Relaxed surfaces of Ti10Li4NaB24 (P6/mmm)

Miller indices refer to the conventional cell with roughly a = 6.1 Å, c = 24.7 Å. A slab's termination, or an adsorbate's site, needn't be the most stable one. Unless it was free, the lattice is the bulk crystal's, which may come from another functional.

A (10-12) slab (240 B, 40 Li, 10 Na and 100 Ti atoms), relaxed in r2SCAN:
390
Lattice="6.0526 0 0 0 27.2924 0 0 0 39.0178" pbc="T T F"
Ti 0.028 5.663 7.466
Ti 3.057 5.652 7.465
Ti 1.543 26.116 7.506
B 1.542 4.026 7.668
B 4.57 4.026 7.668
B 1.543 17.284 7.794
B 4.569 17.282 7.795
B 0.039 24.495 7.761
B 3.047 24.495 7.761
B 0.03 17.109 8.241
B 3.056 17.114 8.242
B 0.031 3.605 8.331
B 3.055 3.602 8.329
Li 3.055 8.436 8.266
B 1.543 24.033 8.343
B 4.569 24.089 8.335
Li 0.03 8.524 8.392
Ti 1.542 1.829 8.68
Ti 4.569 1.825 8.653
B 1.542 6.81 8.702
B 4.57 6.816 8.704
Li 1.548 15.296 8.68
Li 4.564 15.295 8.68
Ti 0.015 22.258 8.655
Ti 3.071 22.258 8.656
B 0.051 0.073 8.824
B 3.035 0.073 8.824
B 1.543 20.587 8.864
B 4.569 20.576 8.869
B 0.03 6.585 9.536
B 3.056 6.578 9.532
B 0.031 20.159 9.536
B 3.055 20.158 9.535
B 1.543 27.024 9.638
B 4.569 27.047 9.595
Ti 1.542 18.35 9.806
Ti 4.57 18.352 9.806
Ti 1.542 4.806 9.851
Ti 4.57 4.808 9.851
Ti 0.02 25.24 9.863
Ti 3.065 25.24 9.863
B 0.027 2.991 10.018
B 3.059 2.99 10.018
B 0.03 16.47 9.953
B 3.056 16.477 9.955
B 1.543 23.389 10.027
B 4.569 23.404 10.013
Na 3.112 11.271 10.134
B 1.543 2.688 10.838
B 4.569 2.687 10.834
B 1.542 16.169 10.77
B 4.57 16.168 10.77
B 0.026 23.08 10.837
B 3.06 23.081 10.837
Li 1.561 7.668 10.867
Li 4.553 7.671 10.868
Ti 0.024 0.888 11.062
Ti 3.062 0.888 11.062
Li 0.029 14.464 11.062
Li 3.056 14.504 11.074
Ti 1.543 21.283 11.073
Ti 4.569 21.279 11.08
B 0.03 5.994 11.202
B 3.056 5.99 11.202
B 0.03 19.478 11.201
B 3.055 19.478 11.201
B 1.543 26.385 11.269
B 4.569 26.388 11.251
B 1.543 5.678 12.017
B 4.569 5.677 12.017
Na 0.078 10.605 11.956
B 1.543 19.126 12.003
B 4.569 19.127 12.002
B 0.027 26.05 12.064
B 3.059 26.05 12.064
Ti 0.03 17.308 12.183
Ti 3.056 17.307 12.183
Ti 0.03 3.871 12.255
Ti 3.056 3.87 12.255
Ti 1.543 24.236 12.27
Ti 4.569 24.242 12.262
B 1.542 15.514 12.396
B 4.57 15.513 12.396
B 1.543 2.055 12.47
B 4.569 2.055 12.469
B 0.028 22.428 12.465
B 3.058 22.428 12.465
B 0.03 15.176 13.208
B 3.056 15.182 13.211
B 0.03 1.733 13.278
B 3.056 1.733 13.278
B 1.543 22.09 13.264
B 4.569 22.089 13.266
Li 0.029 6.725 13.357
Li 3.056 6.69 13.379
Li 1.554 13.48 13.455
Li 4.559 13.479 13.454
Ti 0.03 20.268 13.452
Ti 3.056 20.269 13.452
Ti 1.543 27.216 13.482
Ti 4.569 27.216 13.485
B 1.542 5.022 13.645
B 4.57 5.022 13.646
B 1.543 18.45 13.627
B 4.569 18.45 13.626
B 0.028 25.396 13.684
B 3.057 25.396 13.684
Na 3.109 9.911 13.828
B 0.03 18.114 14.431
B 3.056 18.114 14.431
B 0.03 4.702 14.463
B 3.056 4.694 14.461
B 1.543 25.065 14.487
B 4.569 25.065 14.488
Ti 1.542 16.3 14.62
Ti 4.57 16.301 14.619
Ti 1.543 2.906 14.684
Ti 4.57 2.906 14.684
Ti 0.029 23.249 14.681
Ti 3.056 23.249 14.681
B 0.03 14.505 14.821
B 3.056 14.506 14.823
B 0.03 1.085 14.9
B 3.056 1.086 14.9
B 1.543 21.428 14.877
B 4.569 21.429 14.877
B 1.543 14.172 15.632
B 4.569 14.171 15.632
B 1.543 0.758 15.706
B 4.569 0.757 15.705
B 0.03 21.092 15.675
B 3.056 21.092 15.675
Li 1.547 5.727 15.808
Li 4.566 5.727 15.807
Na 0.079 9.121 15.773
Li 0.029 12.489 15.859
Li 3.056 12.486 15.896
Ti 1.543 19.267 15.856
Ti 4.569 19.267 15.857
Ti 0.03 26.228 15.906
Ti 3.056 26.229 15.906
B 0.03 17.446 16.046
B 3.056 17.446 16.046
B 0.03 4.049 16.091
B 3.056 4.046 16.089
B 1.543 24.406 16.102
B 4.569 24.407 16.102
B 1.542 3.718 16.903
B 4.57 3.718 16.904
B 1.543 17.113 16.853
B 4.569 17.113 16.853
B 0.03 24.074 16.905
B 3.056 24.074 16.905
Ti 0.03 15.293 17.046
Ti 3.056 15.294 17.046
Ti 0.03 1.918 17.122
Ti 3.056 1.921 17.123
Ti 1.543 22.25 17.098
Ti 4.569 22.249 17.098
B 1.543 13.499 17.249
B 4.569 13.499 17.249
B 1.543 0.098 17.324
B 4.569 0.099 17.323
B 0.03 20.425 17.285
B 3.056 20.425 17.285
Na 3.1 8.325 17.746
B 0.03 13.159 18.056
B 3.056 13.166 18.06
B 1.543 20.093 18.086
B 4.569 20.093 18.086
B 0.03 27.058 18.128
B 3.056 27.059 18.129
Li 3.056 4.725 18.265
Li 0.029 4.756 18.274
Li 1.546 11.483 18.305
Li 4.568 11.484 18.303
Ti 0.03 18.267 18.278
Ti 3.056 18.267 18.278
Ti 1.543 25.235 18.325
Ti 4.569 25.235 18.326
B 1.542 3.055 18.53
B 4.571 3.055 18.529
B 1.543 16.445 18.467
B 4.569 16.445 18.467
B 0.03 23.409 18.517
B 3.056 23.409 18.517
B 0.03 2.725 19.341
B 3.056 2.722 19.341
B 0.03 16.112 19.274
B 3.056 16.112 19.274
B 1.543 23.077 19.319
B 4.569 23.077 19.319
Ti 1.543 0.922 19.548
Ti 4.57 0.922 19.549
Ti 1.543 14.29 19.469
Ti 4.57 14.29 19.469
Ti 0.03 21.252 19.509
Ti 3.056 21.252 19.509
B 0.03 12.487 19.677
B 3.056 12.49 19.677
B 1.543 19.427 19.699
B 4.569 19.427 19.699
B 0.03 26.393 19.744
B 3.056 26.392 19.744
B 1.542 12.157 20.488
B 4.571 12.157 20.488
B 0.03 19.096 20.501
B 3.056 19.096 20.501
B 1.543 26.06 20.551
B 4.569 26.06 20.551
Li 1.546 3.729 20.713
Li 4.568 3.728 20.714
Li 0.029 10.456 20.743
Ti 1.543 17.27 20.692
Ti 4.569 17.269 20.692
Ti 0.03 24.237 20.74
Ti 3.056 24.237 20.74
Li 3.056 10.487 20.753
B 0.03 15.446 20.889
B 3.056 15.446 20.889
B 1.543 22.411 20.932
B 4.569 22.412 20.931
B 3.056 2.047 20.958
B 0.03 2.053 20.962
Na 3.1 6.887 21.272
B 1.543 15.114 21.694
B 4.569 15.113 21.695
B 0.03 22.079 21.733
B 3.056 22.079 21.733
B 1.543 1.713 21.769
B 4.569 1.713 21.769
Ti 0.03 13.294 21.896
Ti 3.056 13.291 21.895
Ti 1.543 20.255 21.92
Ti 4.569 20.255 21.92
Ti 0.03 27.211 21.972
Ti 3.056 27.21 21.971
B 1.542 11.494 22.114
B 4.57 11.494 22.114
B 0.03 18.43 22.113
B 3.056 18.43 22.113
B 1.543 25.391 22.165
B 4.569 25.391 22.165
B 0.03 11.163 22.927
B 3.056 11.166 22.929
B 1.543 18.098 22.916
B 4.569 18.098 22.916
B 0.03 25.059 22.972
B 3.056 25.059 22.972
Li 3.056 2.726 23.122
Ti 0.03 16.276 23.111
Ti 3.056 16.276 23.112
Li 0.029 2.723 23.159
Na 0.079 6.091 23.245
Li 1.547 9.485 23.21
Li 4.566 9.485 23.211
Ti 1.543 23.237 23.161
Ti 4.569 23.238 23.161
B 1.543 14.454 23.312
B 4.569 14.455 23.313
B 0.03 21.412 23.343
B 3.056 21.413 23.343
B 1.543 1.041 23.386
B 4.569 1.041 23.386
B 0.03 14.127 24.118
B 3.056 14.126 24.118
B 1.543 21.076 24.141
B 4.569 21.076 24.141
B 0.03 0.707 24.197
B 3.056 0.707 24.195
Ti 1.543 12.306 24.334
Ti 4.57 12.306 24.334
Ti 0.029 19.255 24.337
Ti 3.056 19.255 24.337
Ti 1.542 26.204 24.398
Ti 4.57 26.204 24.398
B 1.543 17.439 24.531
B 4.569 17.439 24.529
B 0.03 10.51 24.555
B 3.056 10.518 24.557
B 0.03 24.391 24.587
B 3.056 24.39 24.587
Na 3.109 5.301 25.19
B 0.028 17.108 25.334
B 3.057 17.108 25.334
B 1.542 10.19 25.373
B 4.57 10.19 25.372
B 1.543 24.054 25.391
B 4.569 24.054 25.392
Ti 1.543 15.289 25.536
Ti 4.569 15.289 25.533
Li 1.554 1.732 25.562
Li 4.559 1.733 25.564
Li 3.056 8.522 25.639
Ti 0.03 22.236 25.566
Ti 3.056 22.236 25.566
Li 0.029 8.487 25.661
B 0.03 13.479 25.739
B 3.056 13.48 25.739
B 0.03 0.036 25.81
B 3.056 0.03 25.807
B 1.543 20.415 25.753
B 4.569 20.416 25.751
B 1.543 13.157 26.548
B 4.569 13.158 26.549
B 0.028 20.077 26.553
B 3.058 20.077 26.553
B 1.542 26.99 26.622
B 4.57 26.991 26.622
Ti 1.543 18.269 26.748
Ti 0.03 11.341 26.763
Ti 3.056 11.342 26.763
Ti 4.569 18.262 26.756
Ti 0.03 25.197 26.834
Ti 3.056 25.198 26.835
B 1.543 9.534 27.001
B 4.569 9.535 27.001
B 0.027 16.454 26.954
B 3.059 16.454 26.954
B 1.543 23.378 27.015
B 4.569 23.378 27.015
Na 0.078 4.607 27.061
B 1.543 16.12 27.749
B 0.03 9.218 27.816
B 3.056 9.222 27.816
B 4.569 16.117 27.767
B 0.03 23.027 27.817
B 3.055 23.026 27.817
Li 3.056 0.708 27.944
Ti 1.543 21.222 27.945
Ti 4.569 21.226 27.937
Li 0.029 0.749 27.956
Ti 0.024 14.324 27.956
Ti 3.062 14.324 27.956
Li 1.561 7.544 28.151
Li 4.553 7.541 28.15
B 1.543 12.524 28.18
B 4.569 12.525 28.184
B 0.026 19.424 28.181
B 3.06 19.424 28.181
B 1.542 26.335 28.248
B 4.57 26.336 28.248
Na 3.112 3.941 28.884
B 0.027 12.222 29
B 3.059 12.222 29
B 1.543 19.116 28.991
B 4.569 19.101 29.004
B 0.03 26.035 29.065
B 3.056 26.027 29.063
Ti 1.542 10.406 29.167
Ti 4.57 10.404 29.167
Ti 0.02 17.265 29.155
Ti 3.065 17.265 29.155
Ti 1.542 24.155 29.212
Ti 4.57 24.152 29.212
B 1.543 15.481 29.38
B 4.569 15.458 29.422
B 0.03 8.628 29.482
B 3.056 8.634 29.486
B 0.031 22.346 29.482
B 3.055 22.346 29.482
B 4.569 21.929 30.149
B 0.051 15.139 30.194
B 3.035 15.139 30.194
B 1.543 21.917 30.154
B 1.542 8.402 30.316
B 4.57 8.397 30.314
Ti 1.542 13.383 30.338
Li 1.548 27.208 30.337
Li 4.564 27.209 30.338
Ti 4.569 13.388 30.365
Ti 0.015 20.246 30.362
Ti 3.071 20.246 30.362
Li 0.03 6.688 30.626
B 0.031 11.607 30.687
B 3.055 11.61 30.689
B 4.569 18.416 30.683
B 1.543 18.471 30.675
Li 3.055 6.776 30.752
B 0.03 25.395 30.777
B 3.056 25.39 30.776
B 1.543 25.221 31.224
B 4.569 25.223 31.223
B 1.542 11.186 31.35
B 4.57 11.187 31.35
B 0.039 18.009 31.256
B 3.047 18.009 31.257
Ti 1.543 16.389 31.512
Ti 0.028 9.549 31.552
Ti 3.057 9.56 31.553

A (10-11) slab (96 B, 16 Li, 4 Na and 40 Ti atoms), relaxed in r2SCAN with the first 68 atoms held:
156
Lattice="6.0526 0 0 3.0263 25.7381 0 0 0 26.5374" pbc="T T F"
B 4.539 22.917 11.23
B 7.566 22.917 11.23
Li 4.539 14.863 11.339
Li 7.566 14.863 11.339
Ti 3.026 2.087 11.359
Ti 6.053 2.086 11.359
B 3.026 19.585 11.43
B 6.053 19.586 11.43
B 1.514 6.965 11.482
B 4.538 6.965 11.482
Na 6.053 11.624 11.558
B 1.513 0.33 11.886
B 4.539 0.33 11.886
Ti 3.026 5.235 12.014
Ti 6.053 5.238 12.014
Ti 4.539 17.832 11.957
Ti 7.566 17.832 11.957
B 3.026 22.739 12.086
B 6.053 22.739 12.086
B 1.513 3.484 12.542
B 4.539 3.484 12.542
B 3.026 16.104 12.492
B 6.053 16.106 12.491
Li 3.026 8.248 12.641
Li 6.053 8.207 12.632
Ti 4.539 20.983 12.613
Ti 7.566 20.983 12.613
B 3.026 0.152 12.741
B 6.053 0.153 12.741
B 3.026 19.23 13.14
B 6.053 19.23 13.14
B 1.514 6.609 13.191
B 4.538 6.609 13.191
B 4.538 15.927 13.346
B 7.567 15.927 13.346
Ti 4.539 24.137 13.269
Ti 7.566 24.137 13.269
B 3.026 3.306 13.397
B 6.053 3.306 13.397
B 3.026 22.383 13.796
B 6.053 22.383 13.796
Ti 1.513 1.553 13.925
Ti 4.539 1.553 13.925
Li 3.026 14.287 13.897
Li 6.053 14.329 13.905
B 3.026 6.431 14.046
B 6.053 6.429 14.047
B 4.539 19.052 13.996
B 7.566 19.052 13.996
Ti 3.026 17.301 14.524
Ti 6.053 17.298 14.523
B 3.026 25.535 14.452
B 6.053 25.535 14.452
Ti 1.513 4.704 14.58
Ti 4.539 4.704 14.58
B 4.539 22.205 14.652
B 7.566 22.205 14.652
Na 6.053 10.912 14.979
B 3.026 2.95 15.108
B 6.053 2.95 15.108
B 4.538 15.571 15.055
B 7.567 15.571 15.055
Li 1.513 7.673 15.198
Li 4.539 7.673 15.198
Ti 3.026 20.449 15.179
Ti 6.053 20.449 15.179
B 4.539 25.357 15.307
B 7.566 25.357 15.307
B 1.514 4.435 7.668
B 4.539 4.435 7.668
B 3.026 4.311 8.179
B 6.053 4.315 8.177
Ti 4.539 25.101 8.277
Ti 7.566 25.101 8.277
B 1.512 7.751 8.406
B 4.54 7.751 8.406
Li 3.026 15.537 8.731
B 3.026 23.513 8.724
B 6.053 23.513 8.724
Li 6.053 15.437 8.778
Ti 1.514 2.552 8.854
Ti 4.539 2.552 8.854
B 6.053 7.649 8.873
B 3.026 7.664 8.875
B 3.026 0.817 9.297
B 6.053 0.817 9.298
Na 3.026 12.036 9.325
B 4.539 23.206 9.446
B 7.566 23.206 9.446
Ti 1.513 5.745 9.473
Ti 4.54 5.745 9.473
Ti 3.026 18.343 9.533
Ti 6.053 18.34 9.53
B 6.053 3.993 9.949
B 4.54 16.716 9.932
B 7.565 16.716 9.932
B 3.026 3.992 9.951
Ti 3.026 21.543 10.11
Ti 6.053 21.542 10.109
B 1.513 0.651 10.163
B 4.539 0.651 10.163
Li 1.507 8.88 10.261
Li 4.546 8.88 10.261
B 3.026 7.192 10.64
B 6.053 7.185 10.637
B 4.54 19.767 10.553
B 7.565 19.767 10.553
Ti 3.026 24.669 10.742
Ti 6.053 24.668 10.742
B 1.513 3.826 10.814
B 4.539 3.826 10.814
B 3.026 16.471 10.768
B 6.053 16.47 10.768
B 4.539 18.712 15.725
B 7.566 18.712 15.725
B 3.026 6.068 15.769
B 6.053 6.07 15.769
Ti 3.026 23.587 15.83
Ti 6.053 23.587 15.83
B 3.026 15.344 15.896
B 6.053 15.352 15.899
B 1.513 2.786 15.983
B 4.54 2.786 15.983
Li 4.547 13.653 16.274
Li 7.558 13.653 16.274
Ti 3.026 1.054 16.42
Ti 6.053 1.055 16.42
B 4.54 21.871 16.417
B 7.566 21.871 16.417
B 1.513 5.828 16.605
B 4.54 5.828 16.605
B 3.026 18.561 16.601
B 6.053 18.559 16.602
Ti 3.026 4.204 17.006
Ti 6.053 4.207 17.009
Ti 4.54 16.783 17.059
Ti 7.565 16.783 17.059
B 4.539 25.033 17.092
B 7.566 25.033 17.092
B 3.026 21.624 17.173
B 6.053 21.624 17.175
Na 3.026 10.564 17.255
B 3.026 24.906 17.608
B 6.053 24.904 17.607
B 3.026 14.868 17.66
B 6.053 14.886 17.663
Ti 4.539 20.03 17.689
Ti 7.566 20.03 17.689
Li 3.026 7.017 17.796
Li 6.053 7.106 17.755
B 4.54 14.779 18.126
B 7.565 14.779 18.126
B 3.026 18.233 18.384
B 6.053 18.227 18.387
B 4.539 18.085 18.878
B 7.566 18.085 18.878

A (10-11) slab (96 B, 16 Li, 4 Na and 40 Ti atoms), relaxed in r2SCAN with the first 62 atoms held:
156
Lattice="6.0526 0 0 3.0263 25.7381 0 0 0 25.8682" pbc="T T F"
B 3.026 18.518 10.831
B 6.053 18.518 10.831
B 1.512 5.897 10.884
B 4.541 5.897 10.884
Na 3.026 10.556 10.96
B 4.539 25.001 11.287
B 7.566 25.001 11.287
Ti 3.026 4.17 11.416
Ti 6.053 4.167 11.415
Ti 4.539 16.764 11.359
Ti 7.566 16.764 11.359
B 3.026 21.672 11.487
B 6.053 21.671 11.487
B 1.513 2.416 11.943
B 4.539 2.416 11.943
B 3.026 15.039 11.892
B 6.053 15.037 11.893
Li 3.026 7.139 12.034
Li 6.053 7.181 12.042
Ti 4.539 19.916 12.014
Ti 7.566 19.916 12.014
B 3.026 24.823 12.143
B 6.053 24.823 12.143
B 3.026 18.162 12.542
B 6.053 18.162 12.542
B 1.512 5.542 12.593
B 4.541 5.542 12.593
B 4.541 14.859 12.748
B 7.564 14.859 12.748
Ti 4.539 23.069 12.67
Ti 7.566 23.069 12.67
B 3.026 2.239 12.799
B 6.053 2.238 12.799
B 3.026 21.316 13.198
B 6.053 21.316 13.198
Ti 1.513 0.485 13.326
Ti 4.539 0.485 13.326
Li 6.053 13.22 13.298
Li 3.026 13.261 13.307
B 3.026 5.362 13.448
B 6.053 5.364 13.447
B 4.539 17.984 13.397
B 7.566 17.984 13.397
Ti 3.026 16.23 13.925
Ti 6.053 16.233 13.925
B 3.026 24.467 13.853
B 6.053 24.467 13.853
Ti 1.513 3.637 13.982
Ti 4.539 3.637 13.982
B 4.539 21.138 14.053
B 7.566 21.138 14.053
Na 3.026 9.845 14.381
B 3.026 1.883 14.509
B 6.053 1.883 14.509
B 4.541 14.504 14.457
B 7.564 14.504 14.457
Li 1.513 6.606 14.599
Li 4.539 6.606 14.599
Ti 3.026 19.382 14.58
Ti 6.053 19.382 14.58
B 4.539 24.289 14.709
B 7.566 24.289 14.709
B 3.026 19.113 7.665
B 6.053 19.112 7.664
B 1.514 6.594 7.758
B 4.539 6.594 7.758
B 3.026 6.438 8.195
B 6.053 6.452 8.196
Li 3.026 14.297 8.221
Li 6.053 14.41 8.165
B 4.539 18.971 8.173
B 7.566 18.971 8.173
B 3.026 22.325 8.313
B 6.053 22.324 8.313
Ti 1.513 4.602 8.937
Ti 4.539 4.602 8.937
Na 6.053 10.978 8.852
Ti 3.026 17.212 8.864
Ti 6.053 17.217 8.87
B 4.539 22.214 8.851
B 7.566 22.214 8.851
B 3.026 25.512 8.981
B 6.053 25.511 8.981
B 3.026 3.009 9.418
B 6.053 3.009 9.418
B 4.538 15.582 9.358
B 7.567 15.582 9.358
Ti 3.026 20.415 9.462
Ti 6.053 20.415 9.463
B 4.539 25.409 9.521
B 7.566 25.409 9.521
Li 1.523 7.774 9.604
Li 4.53 7.774 9.604
B 3.026 6.05 10.012
B 6.053 6.059 10.013
B 4.539 18.672 9.956
B 7.566 18.672 9.956
Ti 3.026 23.601 10.134
Ti 6.053 23.601 10.135
B 1.513 2.758 10.177
B 4.539 2.758 10.177
B 3.026 15.365 10.181
B 6.053 15.369 10.181
B 4.539 21.849 10.615
B 7.566 21.849 10.615
Li 4.549 13.765 10.734
Li 7.556 13.765 10.734
Ti 3.026 1.056 10.793
Ti 6.053 1.056 10.793
B 4.539 17.635 15.121
B 7.566 17.635 15.121
B 3.026 4.989 15.182
B 6.053 4.986 15.182
Ti 3.026 22.543 15.237
Ti 6.053 22.543 15.237
B 3.026 14.326 15.316
B 6.053 14.317 15.314
B 1.514 1.702 15.373
B 4.539 1.702 15.373
Li 1.52 12.606 15.738
Li 4.533 12.606 15.738
B 4.539 20.791 15.772
B 7.566 20.791 15.772
Ti 3.026 25.675 15.86
Ti 6.053 25.675 15.86
B 1.514 4.747 16
B 4.539 4.747 16
B 3.026 17.492 16
B 6.053 17.492 16
Ti 4.539 15.744 16.395
Ti 7.566 15.744 16.395
B 4.539 23.948 16.432
B 7.566 23.948 16.432
Ti 3.026 3.079 16.495
Ti 6.053 3.076 16.491
Na 6.053 9.38 16.473
B 3.026 20.609 16.65
B 6.053 20.609 16.651
Ti 4.54 18.904 17.025
Ti 7.565 18.904 17.025
Li 3.026 6.021 17.147
B 6.053 13.94 17.124
B 3.026 13.953 17.126
B 1.513 1.376 17.152
B 4.539 1.376 17.152
Li 6.053 5.914 17.2
B 3.026 23.751 17.301
B 6.053 23.751 17.301
B 4.539 13.797 17.564
B 7.566 13.797 17.564
Ti 4.539 22.035 17.68
Ti 7.566 22.035 17.68
B 3.026 1.07 17.881
B 6.053 1.069 17.88
Ti 4.539 25.223 18.332
Ti 7.566 25.223 18.332
